Relaxed structures from a DFT study of interstitial O in amorphous InGaZnO4 (cooled at 270 K/ps)

They can include metastable forms and reference structures, such as a clean host or a free molecule. Learned potentials proposed many of the starting structures, and made any amorphous part.

A periodic cell (Ga24In24O97Zn24), relaxed in r2SCAN:
169
Lattice="12.9061 0 0 0 12.9061 0 0 0 12.9061" pbc="T T T"
O 2.14 12.319 0.021
Zn 2.801 3.023 0.155
O 2.531 7.225 0.211
Zn 6.274 7.331 0.279
Zn 5.571 3.17 0.38
O 4.262 1.614 0.576
O 6.279 12.124 0.664
O 10.103 4.218 0.825
Ga 10.693 10.453 0.752
O 11.325 12.145 0.864
O 12.12 6.119 1.038
O 7.372 2.851 1.13
In 1.224 5.958 1.169
Zn 10.46 2.356 1.326
O 8.928 10.469 1.304
In 8.091 4.847 1.427
O 9.244 6.849 1.515
O 11.591 9.071 1.492
Zn 0.799 2.244 1.682
O 5.057 7.444 1.746
In 3.245 8.525 1.681
O 1.564 10.049 1.651
O 1.81 4.037 1.805
O 9.535 0.868 2.205
O 4.011 12.21 2.179
Ga 4.19 1.259 2.427
Zn 7.708 1.359 2.384
Zn 10.89 5.463 2.37
In 1.909 12.046 2.427
O 12.03 1.803 2.492
O 8.325 7.522 2.48
Ga 11.178 0.043 2.633
Ga 8.308 9.42 2.624
Zn 5.95 11.843 2.595
O 2.21 1.249 2.669
O 1.539 7.465 2.85
In 0.131 9.052 2.985
O 6.598 10.032 2.982
O 4.323 3.052 3.06
O 12.702 11.774 3.091
O 5.948 0.811 3.236
O 6.586 5.194 3.163
Ga 5.156 6.415 3.238
Ga 2.846 4.131 3.395
O 9.167 4.938 3.363
O 12.143 4.855 3.774
O 3.787 8.862 3.766
Zn 5.986 3.461 3.913
O 3.576 5.783 3.912
O 11.665 7.668 3.926
O 9.466 9.837 4.025
O 7.755 2.463 4.072
Ga 7.889 6.343 4.086
Ga 5.55 9.132 4.216
O 6.27 7.434 4.407
O 1.76 3.362 4.624
O 2.095 12.201 4.551
O 10.623 12.485 4.639
Zn 1.999 1.428 4.717
Ga 9.049 3.606 4.68
In 12.543 3.095 4.808
Ga 12.354 6.254 4.898
In 2.469 7.649 4.902
Ga 10.304 8.419 4.882
O 7.585 12.236 4.882
O 0.847 9.298 5.049
Ga 9.206 11.365 5.111
In 12.857 12.166 5.12
Ga 6.877 1.144 5.234
O 9.07 7.142 5.213
O 10.535 2.786 5.286
O 0.154 1.23 5.663
O 5.36 10.237 5.682
O 5.798 2.784 5.756
O 1.068 6.336 5.798
In 3.636 12.083 5.875
Zn 10.141 1.069 5.973
O 8.275 4.74 5.95
O 5.485 0.105 6.185
O 11.318 6.177 6.431
O 11.063 9.19 6.388
Ga 6.69 11.394 6.418
O 2.756 1.141 6.576
O 8.172 1.444 6.615
Ga 12.898 9.642 6.648
O 8.438 10.561 6.63
Ga 9.511 5.914 6.733
Zn 4.475 1.931 6.78
O 0.212 3.639 6.895
Zn 6.659 4.016 7.005
O 3.251 7.872 6.987
O 12.787 11.437 7.035
O 5.806 5.713 7.142
Ga 1.264 5.104 7.175
O 2.894 10.838 7.249
O 10.13 12.771 7.523
In 4.516 9.534 7.639
O 2.967 4.74 7.679
In 1.123 1.779 7.814
O 8.861 7.303 7.789
Zn 7.034 6.888 7.912
In 9.6 9.337 7.943
Zn 11.979 7.151 7.968
O 5.908 11.031 8.102
Ga 8.652 0.713 8.239
In 4.225 6.369 8.283
O 0.376 8.783 8.253
Zn 11.761 3.863 8.366
O 9.993 4.781 8.367
O 12.097 1.852 8.641
O 4.42 2.298 8.649
O 0.137 5.633 8.647
O 5.606 8.069 8.668
Zn 2.189 8.408 8.697
In 11.855 12.573 8.695
O 7.055 3.543 8.894
Zn 2.307 11.391 8.99
Ga 8.851 3.636 9.244
Ga 3.389 3.695 9.191
O 7.221 0.183 9.277
O 10.899 8.043 9.257
O 10.919 10.74 9.333
O 1.175 12.855 9.297
O 9.409 1.918 9.403
O 1.771 2.954 9.569
O 3.257 9.809 9.591
O 8.414 9.542 9.662
Zn 9.521 6.734 9.803
O 2.635 6.885 9.82
Ga 6.034 11.714 9.781
In 5.93 1.725 9.859
O 7.555 6.463 9.924
O 4.548 4.923 10.032
In 12.305 9.391 10.269
Zn 11.047 1.962 10.492
In 0.721 6.275 10.517
In 6.824 8.374 10.482
Ga 9.602 10.491 10.655
O 4.883 12.88 10.711
O 11.733 3.8 10.832
In 6.636 4.835 10.845
O 11.72 0.144 10.884
O 5.986 10.342 10.982
O 8.805 4.094 11.066
Zn 0.701 3.356 11.164
Zn 4.182 9.245 11.179
O 0.756 10.72 11.258
In 0.813 0.122 11.444
O 6.435 2.769 11.514
O 10.344 6.349 11.528
O 5.068 7.537 11.525
O 0.009 7.872 11.527
O 8.824 11.802 11.615
In 3.604 6.024 11.743
Ga 10.42 4.575 11.913
O 1.516 5 11.906
O 10.691 9.638 11.932
Zn 8.221 2.453 12.214
O 10.011 1.866 12.337
Zn 10.264 12.895 12.322
O 7.522 8.627 12.492
O 1.124 2.028 12.551
Ga 1.819 10.454 12.713
In 7.369 10.669 12.704
O 4.128 4.339 12.847
In 4.362 12.463 12.79
O 6.805 5.481 12.858
In 11.217 7.638 12.864
O 3.608 10.002 12.854

A periodic cell (Ga24In24O97Zn24), relaxed in HSE06:
169
Lattice="12.9061 0 0 0 12.9061 0 0 0 12.9061" pbc="T T T"
Zn 2.809 3.019 0.156
O 2.534 7.18 0.221
Zn 6.261 7.313 0.267
Zn 5.582 3.198 0.361
O 4.28 1.634 0.592
O 6.247 12.086 0.646
O 10.097 4.221 0.805
Ga 10.673 10.417 0.752
O 11.298 12.104 0.86
O 7.38 2.863 1.125
O 12.135 6.121 1.052
In 1.23 5.931 1.165
Zn 10.454 2.347 1.292
O 8.91 10.428 1.298
In 8.093 4.85 1.42
O 9.194 6.847 1.526
O 11.607 9.054 1.482
Zn 0.807 2.228 1.672
O 5.051 7.429 1.745
In 3.24 8.499 1.673
O 1.553 10.076 1.675
O 1.817 4.03 1.805
O 9.53 0.859 2.194
O 3.996 12.224 2.176
Ga 4.192 1.26 2.436
Zn 7.713 1.375 2.389
O 12.019 1.789 2.404
Zn 10.893 5.44 2.367
O 8.333 7.514 2.493
In 1.915 12.04 2.473
Ga 11.182 0.053 2.594
Ga 8.286 9.408 2.631
Zn 5.925 11.831 2.579
O 2.21 1.239 2.671
O 1.546 7.459 2.837
In 0.139 9.019 2.975
O 6.584 10.024 2.995
O 4.309 3.037 3.096
O 12.702 11.837 3.1
O 5.953 0.803 3.226
O 6.583 5.189 3.164
Ga 5.154 6.409 3.239
Ga 2.84 4.128 3.403
O 9.157 4.927 3.355
O 12.125 4.861 3.809
O 3.789 8.835 3.762
Zn 5.982 3.457 3.924
O 3.574 5.777 3.906
O 11.663 7.681 3.936
O 9.438 9.823 4.035
O 7.753 2.457 4.083
Ga 7.889 6.343 4.072
Ga 5.545 9.115 4.225
O 6.269 7.422 4.402
O 1.736 3.372 4.617
O 2.077 12.216 4.578
Zn 1.974 1.443 4.718
Ga 9.047 3.605 4.678
O 10.601 12.473 4.65
In 12.538 3.141 4.885
Ga 12.354 6.274 4.907
In 2.468 7.651 4.902
Ga 10.293 8.416 4.888
O 7.571 12.224 4.899
O 0.842 9.274 5.041
Ga 9.191 11.354 5.115
In 12.814 12.209 5.12
Ga 6.868 1.135 5.234
O 9.075 7.122 5.205
O 10.53 2.773 5.267
O 0.145 1.256 5.667
O 5.381 10.193 5.704
O 5.806 2.776 5.768
O 1.075 6.337 5.794
In 3.597 12.119 5.91
Zn 10.115 1.059 5.964
O 8.3 4.726 5.966
O 5.455 0.095 6.16
O 11.325 6.196 6.438
O 11.057 9.19 6.388
Ga 6.679 11.382 6.413
O 2.743 1.165 6.591
O 8.162 1.411 6.615
Ga 12.891 9.652 6.631
O 8.441 10.565 6.644
Ga 9.522 5.914 6.738
Zn 4.482 1.924 6.793
O 0.222 3.658 6.932
Zn 6.664 4.028 7.003
O 3.263 7.88 6.984
O 12.774 11.444 7.011
Ga 1.269 5.127 7.189
O 5.814 5.723 7.159
O 2.908 10.838 7.254
O 10.139 12.787 7.546
In 4.526 9.542 7.641
O 2.971 4.766 7.687
In 1.127 1.79 7.834
O 8.869 7.307 7.778
Zn 7.04 6.907 7.92
In 9.599 9.335 7.942
Zn 11.981 7.169 7.976
O 5.894 11.06 8.1
Ga 8.657 0.716 8.245
O 0.378 8.807 8.245
In 4.236 6.384 8.281
Zn 11.78 3.875 8.424
O 10.006 4.789 8.371
O 12.117 1.843 8.65
O 4.441 2.315 8.656
O 0.155 5.664 8.659
O 5.606 8.083 8.667
Zn 2.195 8.416 8.673
In 11.858 12.575 8.699
O 7.067 3.557 8.895
Zn 2.315 11.387 8.994
Ga 3.404 3.71 9.181
Ga 8.859 3.651 9.238
O 7.228 0.197 9.29
O 10.899 8.065 9.257
O 10.927 10.745 9.347
O 1.176 12.845 9.299
O 9.413 1.938 9.384
O 1.792 2.962 9.556
O 3.259 9.808 9.588
O 8.423 9.52 9.663
Zn 9.522 6.761 9.818
O 2.655 6.9 9.813
Ga 6.035 11.728 9.782
In 5.944 1.736 9.856
O 7.558 6.479 9.931
O 4.556 4.934 10.027
In 12.309 9.402 10.266
Zn 11.033 1.948 10.496
In 0.765 6.296 10.512
In 6.813 8.381 10.481
Ga 9.61 10.459 10.657
O 4.899 12.903 10.712
O 11.731 3.787 10.823
In 6.643 4.846 10.829
O 11.738 0.145 10.886
O 5.983 10.348 10.968
O 8.812 4.107 11.057
Zn 0.71 3.351 11.154
Zn 4.175 9.24 11.182
O 0.742 10.717 11.287
In 0.825 0.109 11.432
O 6.437 2.788 11.496
O 10.368 6.354 11.533
O 5.066 7.526 11.512
O 0.022 7.877 11.499
O 8.83 11.762 11.621
In 3.614 6.02 11.74
Ga 10.424 4.58 11.899
O 1.51 4.999 11.885
O 10.693 9.61 11.934
Zn 8.219 2.475 12.209
O 9.993 1.845 12.318
Zn 10.268 12.876 12.313
O 1.144 2.015 12.527
O 7.488 8.631 12.48
Ga 1.821 10.463 12.732
In 7.362 10.66 12.694
O 4.122 4.342 12.829
O 6.804 5.462 12.847
In 11.27 7.629 12.848
In 4.368 12.522 12.778
O 3.568 9.915 12.874
O 2.194 12.316 12.868

A periodic cell (Ga24In24O97Zn24, charge -1, net moment 1 μB), relaxed in r2SCAN:
169
Lattice="12.9061 0 0 0 12.9061 0 0 0 12.9061" pbc="T T T"
O 2.355 6.789 0.049
Zn 2.857 3.102 0.109
Zn 5.699 2.968 0.358
O 4.264 1.613 0.533
O 4.335 4.283 0.467
Zn 6.565 7.472 0.462
O 6.303 12.252 0.611
Ga 10.629 10.486 0.746
O 10.187 4.251 0.824
O 11.364 12.134 0.893
O 7.505 2.745 1.078
Zn 10.497 2.344 1.309
In 1.003 5.836 1.329
O 8.887 10.569 1.326
In 8.077 4.723 1.428
O 11.966 6.447 1.38
O 4.908 7.225 1.518
In 3.106 8.36 1.508
O 11.525 9.116 1.5
Zn 0.809 2.123 1.559
O 1.519 10.083 1.555
O 1.767 3.966 1.78
O 4.011 12.164 2.073
O 9.554 0.886 2.215
O 8.134 7.536 2.269
Ga 4.183 1.214 2.382
Zn 7.718 1.29 2.42
O 12.066 1.746 2.423
Zn 10.913 5.293 2.453
Ga 8.239 9.352 2.519
Zn 5.938 11.838 2.525
In 1.965 11.964 2.476
Ga 11.192 0.033 2.634
O 2.206 1.184 2.592
O 1.504 7.467 2.744
O 6.529 10.035 2.881
In 0.106 9.108 2.953
O 6.559 5.178 3.127
Ga 5.092 6.372 3.122
O 12.756 11.705 3.116
O 5.931 0.788 3.18
O 4.267 2.936 3.195
Ga 2.832 4.088 3.349
O 9.149 4.968 3.272
O 3.745 8.81 3.607
O 12.228 4.916 3.841
O 3.525 5.753 3.842
Ga 7.825 6.556 3.841
Zn 5.93 3.491 3.958
O 11.705 7.729 3.979
O 9.391 9.806 3.951
O 7.695 2.505 4.063
Ga 5.48 9.154 4.123
O 6.136 7.429 4.311
O 1.756 3.368 4.618
Ga 9.024 3.636 4.649
O 2.163 12.29 4.581
O 10.659 12.471 4.586
Zn 2.026 1.458 4.652
Ga 10.249 8.425 4.835
O 7.644 12.303 4.846
In 12.58 3.179 4.94
In 2.507 7.656 4.882
Ga 12.401 6.34 4.97
O 0.891 9.268 5.009
Ga 9.215 11.349 5.035
O 10.55 2.761 5.103
O 9.066 7.073 5.085
In 12.901 12.206 5.109
Ga 6.881 1.197 5.294
O 5.402 10.205 5.625
O 0.191 1.267 5.693
O 5.789 2.862 5.835
Zn 10.139 1.081 5.898
O 1.133 6.348 5.851
O 8.399 4.663 6.036
In 3.695 12.289 5.963
O 5.593 0.113 6.201
O 11.008 9.277 6.3
Ga 6.71 11.389 6.352
O 11.364 6.278 6.492
O 2.829 1.305 6.559
O 8.226 1.555 6.586
Ga 12.847 9.606 6.559
O 8.437 10.554 6.559
Ga 9.549 5.945 6.717
Zn 4.331 2.405 6.918
O 3.322 7.837 6.938
O 0.245 3.762 6.99
Zn 6.766 4.088 7.032
O 12.794 11.403 6.973
O 2.933 10.872 7.131
O 5.858 5.755 7.216
Ga 1.315 5.221 7.349
O 10.102 12.768 7.446
In 4.534 9.54 7.571
O 8.883 7.37 7.687
In 1.114 1.777 7.78
Zn 7.075 6.982 7.943
In 9.604 9.371 7.904
O 2.969 4.782 7.97
O 5.929 11.029 8.053
Ga 8.671 0.76 8.19
Zn 12.024 7.051 8.164
O 0.351 8.79 8.175
O 10.085 4.842 8.36
O 12.021 1.788 8.484
Zn 11.844 3.905 8.486
In 4.336 6.354 8.468
Zn 2.166 8.365 8.502
In 11.857 12.548 8.596
O 5.625 8.13 8.706
O 4.356 2.537 8.818
O 7.183 3.614 8.91
O 0.363 5.77 8.901
Zn 2.279 11.335 8.881
O 1.18 12.822 9.121
O 7.202 0.26 9.17
Ga 8.992 3.681 9.256
O 10.895 8.086 9.282
O 10.932 10.752 9.267
O 9.391 1.912 9.43
O 3.252 9.808 9.448
O 1.653 2.712 9.588
Ga 3.219 3.792 9.605
O 8.439 9.581 9.64
Ga 6.03 11.788 9.703
In 5.99 1.856 9.79
O 7.629 6.618 9.944
Zn 9.533 6.873 9.931
O 2.832 7.17 9.895
O 4.786 5.01 10.215
In 12.367 9.429 10.176
Zn 11.087 1.876 10.397
In 6.779 8.522 10.527
O 4.909 0.107 10.597
O 11.714 3.701 10.561
Ga 9.643 10.515 10.62
O 11.835 0.141 10.818
In 6.865 4.909 10.845
In 1.186 6.308 10.919
Zn 3.799 8.75 10.961
O 6.059 10.515 10.993
O 9.004 4.169 11.075
O 0.756 10.802 11.124
In 0.98 0.223 11.245
Zn 0.661 3.465 11.163
O 2.417 4.508 11.234
O 6.578 2.812 11.497
O 0.163 7.999 11.5
O 5.195 7.565 11.631
O 8.948 11.88 11.576
O 10.32 6.445 11.659
Ga 10.753 4.683 11.928
O 10.742 9.702 11.908
Zn 8.396 2.483 12.118
In 4.118 5.876 12.152
O 10.171 1.875 12.31
O 12.819 5.041 12.322
Zn 10.445 12.902 12.283
O 1.179 2.05 12.481
O 7.633 8.772 12.474
Ga 1.792 10.471 12.588
In 7.43 10.826 12.645
In 4.442 12.558 12.632
O 3.361 9.557 12.662
O 2.325 12.284 12.655
In 11.409 7.755 12.769
O 6.98 5.598 12.866

A periodic cell (Ga24In24O97Zn24, charge -1, net moment 1 μB), relaxed in HSE06:
169
Lattice="12.9061 0 0 0 12.9061 0 0 0 12.9061" pbc="T T T"
Zn 2.847 3.081 0.108
O 2.362 6.793 0.063
Zn 5.691 2.99 0.336
O 4.307 4.284 0.397
Zn 6.534 7.44 0.442
O 4.277 1.611 0.543
O 6.269 12.195 0.601
Ga 10.63 10.437 0.742
O 10.162 4.239 0.821
O 11.336 12.092 0.899
O 7.489 2.756 1.076
Zn 10.477 2.316 1.287
O 12.013 6.384 1.331
O 8.889 10.511 1.313
In 8.07 4.721 1.434
In 1.076 5.855 1.381
In 3.131 8.356 1.527
O 11.587 9.091 1.47
Zn 0.809 2.109 1.556
O 4.917 7.241 1.556
O 1.548 10.113 1.593
O 1.772 3.963 1.784
O 3.996 12.173 2.111
O 9.542 0.863 2.217
O 8.139 7.529 2.284
Ga 4.191 1.201 2.385
Zn 7.717 1.301 2.42
O 12.053 1.711 2.364
Zn 10.929 5.242 2.434
Ga 8.228 9.338 2.534
Zn 5.913 11.819 2.519
In 1.976 11.96 2.542
Ga 11.179 0.018 2.617
O 2.201 1.175 2.596
O 1.515 7.494 2.746
O 6.53 10.026 2.911
In 0.123 9.133 2.963
O 6.56 5.169 3.129
Ga 5.099 6.363 3.139
O 12.756 11.695 3.138
O 5.94 0.779 3.17
O 4.263 2.922 3.196
O 9.148 4.958 3.262
Ga 2.836 4.074 3.355
O 3.757 8.795 3.636
O 3.521 5.744 3.825
Ga 7.836 6.545 3.843
O 12.223 4.929 3.852
Zn 5.931 3.477 3.957
O 11.717 7.752 3.967
O 9.389 9.801 3.958
O 7.699 2.498 4.07
Ga 5.496 9.126 4.148
O 6.148 7.406 4.324
Zn 1.997 1.471 4.645
O 1.737 3.378 4.609
Ga 9.022 3.639 4.647
O 2.144 12.303 4.618
O 10.652 12.465 4.583
Ga 10.256 8.422 4.834
In 2.507 7.68 4.906
O 7.654 12.296 4.87
In 12.573 3.216 4.982
Ga 12.404 6.364 4.962
O 0.89 9.264 5.021
Ga 9.217 11.338 5.042
O 10.553 2.768 5.082
O 9.085 7.065 5.074
In 12.867 12.233 5.116
Ga 6.882 1.19 5.298
O 0.181 1.286 5.679
O 5.451 10.146 5.66
O 5.793 2.86 5.837
O 1.137 6.358 5.839
Zn 10.126 1.084 5.875
O 8.406 4.672 6.026
In 3.677 12.338 5.984
O 5.586 0.091 6.165
O 11.009 9.272 6.301
Ga 6.716 11.376 6.348
O 11.368 6.301 6.479
O 2.821 1.331 6.555
O 8.229 1.553 6.577
Ga 12.839 9.622 6.564
O 8.458 10.559 6.576
Ga 9.559 5.945 6.72
Zn 4.313 2.449 6.91
O 3.325 7.863 6.944
O 0.249 3.773 6.993
Zn 6.766 4.109 7.023
O 12.781 11.418 6.965
O 2.976 10.899 7.139
O 5.856 5.772 7.225
Ga 1.314 5.23 7.339
O 10.119 12.796 7.453
In 4.549 9.56 7.584
O 8.881 7.37 7.673
In 1.109 1.769 7.77
O 2.976 4.816 7.942
In 9.603 9.357 7.9
Zn 7.075 6.998 7.956
O 5.943 11.05 8.056
Ga 8.693 0.787 8.184
Zn 12.011 7.056 8.163
O 0.349 8.815 8.182
O 10.108 4.819 8.322
O 12.056 1.788 8.501
Zn 11.851 3.885 8.507
In 4.333 6.377 8.453
Zn 2.165 8.373 8.5
In 11.85 12.566 8.612
O 5.613 8.143 8.712
O 4.407 2.583 8.798
O 7.196 3.646 8.908
O 0.365 5.784 8.884
Zn 2.294 11.344 8.872
O 1.168 12.799 9.144
O 7.227 0.291 9.166
Ga 9 3.713 9.248
O 10.895 8.096 9.283
O 10.937 10.758 9.278
O 9.41 1.95 9.406
O 1.727 2.708 9.505
O 3.24 9.808 9.451
Ga 3.236 3.821 9.569
O 8.466 9.515 9.656
Ga 6.063 11.816 9.695
In 6.013 1.88 9.768
O 2.82 7.163 9.891
O 7.61 6.635 9.957
Zn 9.496 6.976 10.005
O 4.769 5.021 10.197
In 12.368 9.437 10.173
Zn 11.067 1.903 10.428
In 6.744 8.533 10.531
O 4.947 0.137 10.582
O 11.751 3.737 10.612
Ga 9.649 10.483 10.62
O 11.831 0.153 10.826
In 6.853 4.921 10.837
In 1.163 6.286 10.886
Zn 3.758 8.728 10.967
O 6.091 10.537 10.969
Zn 0.697 3.32 11.071
O 9.002 4.184 11.065
O 2.344 4.53 11.194
O 0.715 10.781 11.207
In 0.955 0.149 11.26
O 0.159 7.971 11.443
O 6.569 2.834 11.475
O 5.171 7.544 11.624
O 8.949 11.835 11.581
O 10.291 6.465 11.699
Ga 10.722 4.695 11.929
O 10.744 9.667 11.906
Zn 8.378 2.506 12.114
In 4.062 5.867 12.091
O 10.129 1.847 12.306
Zn 10.436 12.881 12.283
O 12.727 5.151 12.437
O 1.197 2.01 12.468
O 7.582 8.764 12.467
Ga 1.815 10.477 12.628
In 7.431 10.805 12.644
O 2.385 12.268 12.59
In 4.465 12.596 12.596
O 3.345 9.518 12.679
In 11.46 7.736 12.752
O 6.982 5.573 12.863

A periodic cell (Ga24In24O97Zn24, charge -2), relaxed in r2SCAN:
169
Lattice="12.9061 0 0 0 12.9061 0 0 0 12.9061" pbc="T T T"
O 2.37 6.771 0.043
Zn 2.87 3.13 0.06
Zn 5.715 2.99 0.376
O 4.267 1.627 0.519
O 4.36 4.307 0.476
Zn 6.542 7.473 0.45
O 6.297 12.255 0.598
O 10.234 4.308 0.809
Ga 10.626 10.532 0.752
O 11.342 12.188 0.88
O 7.525 2.777 1.09
In 0.943 5.785 1.227
Zn 10.515 2.405 1.313
O 8.877 10.584 1.327
In 8.121 4.758 1.411
Zn 0.837 2.127 1.547
O 12.004 6.593 1.511
In 3.108 8.312 1.509
O 11.505 9.173 1.525
O 4.935 7.246 1.552
O 1.495 10.047 1.587
O 1.787 3.962 1.75
O 4.016 12.165 2.057
O 9.582 0.953 2.256
O 8.16 7.541 2.287
Ga 4.193 1.225 2.37
Zn 7.733 1.316 2.428
O 12.086 1.837 2.441
Zn 10.925 5.37 2.452
Ga 8.249 9.358 2.526
Zn 5.942 11.841 2.511
In 1.964 11.962 2.454
Ga 11.221 0.102 2.632
O 2.229 1.188 2.589
O 1.552 7.392 2.756
In 0.105 8.939 2.918
O 6.536 10.043 2.888
O 6.58 5.184 3.135
Ga 5.112 6.372 3.139
O 12.769 11.874 3.075
O 5.94 0.788 3.157
O 4.284 2.946 3.183
Ga 2.841 4.097 3.324
O 9.17 4.969 3.268
O 3.746 8.806 3.616
O 12.202 4.906 3.856
O 3.56 5.736 3.872
Ga 7.835 6.554 3.854
Zn 5.938 3.5 3.965
O 11.689 7.709 4.037
O 9.39 9.815 3.964
O 7.696 2.503 4.079
Ga 5.479 9.157 4.122
O 6.149 7.44 4.327
Zn 2.042 1.452 4.634
O 1.761 3.368 4.587
Ga 9.039 3.635 4.64
O 2.179 12.264 4.563
O 10.666 12.47 4.617
In 12.579 3.143 4.878
In 2.513 7.63 4.874
Ga 10.236 8.433 4.86
O 7.654 12.314 4.874
Ga 12.392 6.306 5.001
O 0.876 9.262 4.985
O 10.547 2.749 5.124
O 9.061 7.078 5.103
Ga 9.225 11.354 5.062
In 0.006 12.191 5.093
Ga 6.894 1.205 5.32
O 5.388 10.218 5.622
O 0.217 1.257 5.657
O 5.789 2.86 5.841
Zn 10.149 1.075 5.935
O 1.134 6.341 5.856
In 3.703 12.273 5.944
O 8.379 4.677 6
O 5.594 0.115 6.207
O 10.999 9.295 6.314
Ga 6.705 11.385 6.359
O 2.833 1.29 6.541
O 11.352 6.285 6.513
Ga 12.847 9.597 6.547
O 8.227 1.572 6.614
O 8.419 10.527 6.561
Ga 9.539 5.93 6.73
Zn 4.332 2.388 6.92
O 3.318 7.829 6.939
O 0.231 3.756 6.952
Zn 6.779 4.084 7.036
O 12.802 11.398 6.962
O 2.933 10.878 7.137
O 5.873 5.757 7.204
Ga 1.316 5.193 7.341
O 10.06 12.726 7.461
In 4.516 9.535 7.573
In 1.097 1.76 7.749
O 8.886 7.368 7.695
O 2.984 4.774 7.945
Zn 7.08 6.986 7.946
In 9.599 9.366 7.916
O 5.915 11.022 8.059
Ga 8.656 0.752 8.209
Zn 12.016 7.038 8.18
O 0.346 8.791 8.173
O 10.068 4.79 8.297
O 11.997 1.737 8.405
Zn 11.829 3.86 8.445
In 4.346 6.339 8.459
Zn 2.149 8.319 8.506
In 11.847 12.53 8.588
O 5.618 8.13 8.7
O 4.356 2.522 8.82
O 7.192 3.606 8.91
O 0.387 5.785 8.882
Zn 2.267 11.324 8.881
O 1.175 12.807 9.145
O 7.174 0.26 9.172
Ga 9.006 3.673 9.27
O 10.895 8.078 9.298
O 10.937 10.735 9.274
O 3.222 9.782 9.449
O 9.368 1.892 9.46
O 1.617 2.751 9.509
Ga 3.201 3.772 9.582
O 8.446 9.566 9.662
Ga 6 11.796 9.705
In 5.991 1.871 9.806
O 2.825 7.136 9.905
O 7.625 6.645 9.952
Zn 9.511 6.934 10.002
O 4.833 5.018 10.179
In 12.37 9.411 10.189
Zn 11.085 1.873 10.38
O 11.662 3.705 10.477
In 6.749 8.534 10.528
O 4.885 0.113 10.605
Ga 9.651 10.512 10.632
O 11.814 0.13 10.808
In 6.883 4.918 10.844
In 1.164 6.252 10.914
Zn 3.752 8.721 10.972
O 6.045 10.523 10.991
Zn 0.625 3.404 11.146
O 9.001 4.203 11.07
O 2.483 4.459 11.231
O 0.737 10.789 11.161
In 0.948 0.177 11.272
O 6.586 2.817 11.51
O 0.177 7.99 11.51
O 5.178 7.566 11.638
O 8.938 11.882 11.568
O 10.334 6.467 11.69
Ga 10.842 4.707 11.897
O 10.744 9.709 11.927
Zn 8.413 2.522 12.119
In 4.102 5.845 12.09
Zn 10.415 0.028 12.269
O 10.177 1.904 12.332
O 12.858 5.048 12.277
O 1.181 2.012 12.467
O 7.616 8.776 12.474
Ga 1.77 10.439 12.624
In 7.424 10.827 12.641
In 4.423 12.562 12.642
O 3.344 9.537 12.675
O 2.299 12.256 12.706
In 11.434 7.761 12.814
O 7.002 5.616 12.862
